Relaxed crystal structures

Hg5I2 (C2/m), relaxed in r2SCAN:
{"group": "C2/m", "cell": {"a": 11.572, "b": 6.874, "c": 7.089, "beta": 123.97}, "sites": [["Hg", "2a", 0, 0, 0], ["Hg", "4e", 0.25, 0.25, 0], ["Hg", "4i", 0.1256, 0, 0.5396], ["I", "4i", 0.3872, 0, 0.6229]]}

MgSe2 (Pa-3), relaxed in r2SCAN:
{"group": "Pa-3", "cell": {"a": 6.464}, "sites": [["Mg", "4a", 0, 0, 0], ["Se", "8c", 0.3939, 0.3939, 0.3939]]}

GeSi7 (P-43m), relaxed in r2SCAN:
{"group": "P-43m", "cell": {"a": 5.466}, "sites": [["Ge", "1a", 0, 0, 0], ["Si", "3c", 0, 0.5, 0.5], ["Si", "4e", 0.2525, 0.2525, 0.2525]]}
